Relaxed structures from a DFT study of CH3CH2CH2CH adsorbed on W(110)

They can include metastable forms and reference structures, such as a clean host or a free molecule. Learned potentials proposed many of the starting structures, and made any amorphous part.

A slab (C4H8W64), relaxed in rev-vdW-DF2 with the first 32 atoms held:
76
Lattice="10.9878 0 0 -3.6626 10.3594 0 0 0 25" pbc="T T F"
W 0 0 6
W 2.747 0 6
W 5.494 0 6
W 8.241 0 6
W -0.916 2.59 6
W 1.831 2.59 6
W 4.578 2.59 6
W 7.325 2.59 6
W -1.831 5.18 6
W 0.916 5.18 6
W 3.663 5.18 6
W 6.41 5.18 6
W -2.747 7.769 6
W 0 7.769 6
W 2.747 7.769 6
W 5.494 7.769 6
W 0.916 1.295 8.243
W 3.663 1.295 8.243
W 6.41 1.295 8.243
W 9.156 1.295 8.243
W 0 3.885 8.243
W 2.747 3.885 8.243
W 5.494 3.885 8.243
W 8.241 3.885 8.243
W -0.916 6.475 8.243
W 1.831 6.475 8.243
W 4.578 6.475 8.243
W 7.325 6.475 8.243
W -1.831 9.064 8.243
W 0.916 9.064 8.243
W 3.663 9.064 8.243
W 6.41 9.064 8.243
W 2.747 0.001 10.484
W 5.496 0.002 10.493
W 10.98 0 10.496
W 1.823 2.596 10.496
W 4.579 2.592 10.484
W 7.329 2.578 10.497
W 10.068 2.59 10.494
W -1.819 5.174 10.497
W 0.924 5.183 10.481
W 3.668 5.177 10.491
W 6.411 5.179 10.486
W 0 7.77 10.489
W 2.744 7.763 10.497
W 5.497 7.768 10.49
W 8.24 7.768 10.484
W 4.575 10.336 10.463
W 6.403 1.298 12.648
W 2.77 3.885 12.643
W 0.967 1.242 12.653
W 3.668 1.297 12.658
W 9.174 1.29 12.713
W -0.012 3.897 12.734
W 5.499 3.885 12.668
W 8.187 3.94 12.68
W -0.912 6.494 12.652
W 1.837 6.473 12.651
W 4.583 6.476 12.658
W 7.325 6.479 12.664
W -1.826 9.053 12.657
W 0.922 9.061 12.66
W 3.676 9.075 12.652
W 6.409 9.068 12.661
C 9.521 2.878 14.137
H 8.563 3.381 14.576
H 0.555 3.808 14.618
H 0.677 1.275 14.942
C -0.349 3.189 15.104
C 0.371 2.004 15.74
H 2.336 2.92 15.909
H -0.673 3.914 15.871
H -0.355 1.437 16.347
C 1.598 2.403 16.546
H 2.091 1.522 16.979
H 1.326 3.081 17.37

A slab (C4H8W64), relaxed in rev-vdW-DF2 with the first 32 atoms held:
76
Lattice="10.9878 0 0 -3.6626 10.3594 0 0 0 25" pbc="T T F"
W 0 0 6
W 2.747 0 6
W 5.494 0 6
W 8.241 0 6
W -0.916 2.59 6
W 1.831 2.59 6
W 4.578 2.59 6
W 7.325 2.59 6
W -1.831 5.18 6
W 0.916 5.18 6
W 3.663 5.18 6
W 6.41 5.18 6
W -2.747 7.769 6
W 0 7.769 6
W 2.747 7.769 6
W 5.494 7.769 6
W 0.916 1.295 8.243
W 3.663 1.295 8.243
W 6.41 1.295 8.243
W 9.156 1.295 8.243
W 0 3.885 8.243
W 2.747 3.885 8.243
W 5.494 3.885 8.243
W 8.241 3.885 8.243
W -0.916 6.475 8.243
W 1.831 6.475 8.243
W 4.578 6.475 8.243
W 7.325 6.475 8.243
W -1.831 9.064 8.243
W 0.916 9.064 8.243
W 3.663 9.064 8.243
W 6.41 9.064 8.243
W 2.747 0.007 10.489
W 5.489 0.006 10.501
W 8.242 0.002 10.486
W -0.905 2.586 10.493
W 1.842 2.59 10.496
W 4.592 2.603 10.47
W 7.331 2.59 10.49
W -1.827 5.175 10.49
W 0.916 5.18 10.489
W 3.662 5.184 10.491
W 6.411 5.181 10.493
W -0.005 7.771 10.496
W 2.739 7.776 10.494
W 5.49 7.77 10.49
W 8.234 7.752 10.463
W -3.656 10.356 10.492
W 2.741 3.889 12.65
W 7.33 6.472 12.643
W 6.406 9.066 12.643
W 0.925 1.285 12.71
W 3.693 1.311 12.695
W 6.418 1.296 12.663
W 9.176 1.285 12.654
W 0.011 3.874 12.654
W 5.492 3.871 12.65
W 8.248 3.879 12.658
W -0.912 6.485 12.655
W 1.823 6.485 12.658
W 4.58 6.47 12.658
W -1.839 9.064 12.673
W 0.96 9.059 12.684
W 3.659 9.074 12.659
C 2.449 0.248 14.152
H -1.246 9.453 14.447
H 3.055 1.832 15.499
C 2.551 0.852 15.564
H 0.539 1.652 15.558
H 7.589 9.495 15.668
H 3.191 0.21 16.198
C 1.177 1.041 16.23
C -3.192 10.093 16.571
H 1.32 1.644 17.142
H 6.831 10.284 17.062
H -2.581 9.477 17.249

A slab (C4H8W64), relaxed in rev-vdW-DF2 with the first 32 atoms held:
76
Lattice="10.9878 0 0 -3.6626 10.3594 0 0 0 25" pbc="T T F"
W 0 0 6
W 2.747 0 6
W 5.494 0 6
W 8.241 0 6
W -0.916 2.59 6
W 1.831 2.59 6
W 4.578 2.59 6
W 7.325 2.59 6
W -1.831 5.18 6
W 0.916 5.18 6
W 3.663 5.18 6
W 6.41 5.18 6
W -2.747 7.769 6
W 0 7.769 6
W 2.747 7.769 6
W 5.494 7.769 6
W 0.916 1.295 8.243
W 3.663 1.295 8.243
W 6.41 1.295 8.243
W 9.156 1.295 8.243
W 0 3.885 8.243
W 2.747 3.885 8.243
W 5.494 3.885 8.243
W 8.241 3.885 8.243
W -0.916 6.475 8.243
W 1.831 6.475 8.243
W 4.578 6.475 8.243
W 7.325 6.475 8.243
W -1.831 9.064 8.243
W 0.916 9.064 8.243
W 3.663 9.064 8.243
W 6.41 9.064 8.243
W 2.738 0.007 10.496
W 5.494 0.003 10.484
W 10.984 0.001 10.495
W -0.903 2.584 10.497
W 1.839 2.593 10.482
W 4.583 2.587 10.49
W 7.326 2.589 10.485
W 0.916 5.18 10.489
W 3.659 5.173 10.497
W 6.412 5.179 10.489
W 9.156 5.178 10.484
W 5.491 7.746 10.463
W 0 7.77 10.484
W 2.749 7.771 10.493
W 8.233 7.77 10.497
W 4.582 10.348 10.497
W 3.686 1.296 12.643
W 3.655 9.067 12.648
W 0.902 1.304 12.739
W 6.413 1.296 12.668
W 9.1 1.35 12.679
W 0.003 3.903 12.652
W 2.752 3.883 12.652
W 5.499 3.888 12.658
W 8.24 3.89 12.664
W -0.911 6.463 12.657
W 1.837 6.471 12.66
W 4.591 6.485 12.652
W 7.325 6.479 12.662
W -1.78 9.012 12.655
W 0.92 9.067 12.657
W 6.424 9.058 12.709
C 10.427 0.293 14.133
H 9.468 0.794 14.571
H 1.469 1.186 14.63
H -2.03 9.059 14.95
C 0.553 0.585 15.111
C -2.43 9.736 15.751
H 0.229 1.311 15.877
H 6.764 8.55 16.048
H -1.537 10.069 16.307
C 7.619 8.924 16.632
H -2.847 8.059 17.066
H 7.229 9.538 17.458

A slab (C4H8W64), relaxed in rev-vdW-DF2 with the first 32 atoms held:
76
Lattice="10.9878 0 0 -3.6626 10.3594 0 0 0 25" pbc="T T F"
W 0 0 6
W 2.747 0 6
W 5.494 0 6
W 8.241 0 6
W -0.916 2.59 6
W 1.831 2.59 6
W 4.578 2.59 6
W 7.325 2.59 6
W -1.831 5.18 6
W 0.916 5.18 6
W 3.663 5.18 6
W 6.41 5.18 6
W -2.747 7.769 6
W 0 7.769 6
W 2.747 7.769 6
W 5.494 7.769 6
W 0.916 1.295 8.243
W 3.663 1.295 8.243
W 6.41 1.295 8.243
W 9.156 1.295 8.243
W 0 3.885 8.243
W 2.747 3.885 8.243
W 5.494 3.885 8.243
W 8.241 3.885 8.243
W -0.916 6.475 8.243
W 1.831 6.475 8.243
W 4.578 6.475 8.243
W 7.325 6.475 8.243
W -1.831 9.064 8.243
W 0.916 9.064 8.243
W 3.663 9.064 8.243
W 6.41 9.064 8.243
W 0.005 -0.001 10.486
W 5.503 0.001 10.484
W 8.245 0 10.489
W -0.913 2.589 10.49
W 1.831 2.59 10.483
W 4.577 2.592 10.49
W 7.324 2.587 10.497
W 0.911 5.178 10.494
W 3.662 5.182 10.486
W 6.41 5.181 10.493
W 9.157 5.167 10.474
W -2.744 7.766 10.492
W -0.003 7.773 10.492
W 2.743 7.776 10.496
W 5.495 7.772 10.483
W -0.905 10.355 10.495
W 3.658 1.315 12.636
W 1.896 6.432 12.649
W 7.318 6.474 12.636
W 0.92 1.297 12.656
W 6.42 1.294 12.653
W 9.163 1.295 12.658
W 0.003 3.902 12.661
W 2.748 3.88 12.661
W 5.501 3.879 12.659
W 8.247 3.885 12.655
W -0.88 6.478 12.691
W 4.584 6.478 12.662
W -1.873 9.093 12.709
W 0.946 9.062 12.731
W 3.678 9.062 12.656
W 6.414 9.058 12.66
C -0.568 8.152 14.145
H -0.789 7.091 14.583
H 1.196 9.417 14.7
C 0.31 8.813 15.186
H 2.72 0.183 15.445
H 0.863 8.065 15.783
C -0.365 9.853 16.087
H 5.006 0.824 16.301
H -1.1 9.326 16.719
C 4.301 0.265 16.938
H 3.791 0.991 17.585
H 1.225 9.951 17.581

A slab (C4H8W64), relaxed in rev-vdW-DF2 with the first 32 atoms held:
76
Lattice="10.9878 0 0 -3.6626 10.3594 0 0 0 25" pbc="T T F"
W 0 0 6
W 2.747 0 6
W 5.494 0 6
W 8.241 0 6
W -0.916 2.59 6
W 1.831 2.59 6
W 4.578 2.59 6
W 7.325 2.59 6
W -1.831 5.18 6
W 0.916 5.18 6
W 3.663 5.18 6
W 6.41 5.18 6
W -2.747 7.769 6
W 0 7.769 6
W 2.747 7.769 6
W 5.494 7.769 6
W 0.916 1.295 8.243
W 3.663 1.295 8.243
W 6.41 1.295 8.243
W 9.156 1.295 8.243
W 0 3.885 8.243
W 2.747 3.885 8.243
W 5.494 3.885 8.243
W 8.241 3.885 8.243
W -0.916 6.475 8.243
W 1.831 6.475 8.243
W 4.578 6.475 8.243
W 7.325 6.475 8.243
W -1.831 9.064 8.243
W 0.916 9.064 8.243
W 3.663 9.064 8.243
W 6.41 9.064 8.243
W 0 0 10.49
W 2.744 0.002 10.483
W 8.24 0.007 10.482
W 1.832 2.593 10.494
W 4.581 2.591 10.484
W 7.321 2.593 10.49
W 10.067 2.585 10.497
W 0.894 5.173 10.468
W 3.65 5.178 10.497
W 6.41 5.179 10.483
W 9.154 5.181 10.489
W 0.003 7.762 10.495
W 2.75 7.764 10.495
W 5.485 7.78 10.495
W 8.24 7.768 10.485
W 1.84 10.355 10.493
W 6.399 1.313 12.644
W 2.752 3.878 12.647
W 0.849 9.095 12.634
W 0.909 1.3 12.66
W 3.663 1.294 12.659
W 9.151 1.297 12.652
W 0.007 3.903 12.652
W 5.494 3.887 12.666
W 8.243 3.891 12.655
W 4.654 6.438 12.673
W -0.908 6.48 12.666
W 1.825 6.497 12.727
W 7.334 6.475 12.662
W 3.666 9.05 12.742
W -1.843 9.068 12.66
W 6.422 9.073 12.652
C 3.235 7.322 14.146
H 4.035 6.588 14.577
H 3.25 9.544 14.603
C 3.173 8.467 15.128
H 2.161 8.576 15.557
H 5.233 8.332 15.733
C 4.253 8.504 16.211
H 8.145 0.307 16.307
H 4.075 7.656 16.895
C 4.263 9.822 16.98
H 3.291 10.015 17.459
H 5.03 9.814 17.767
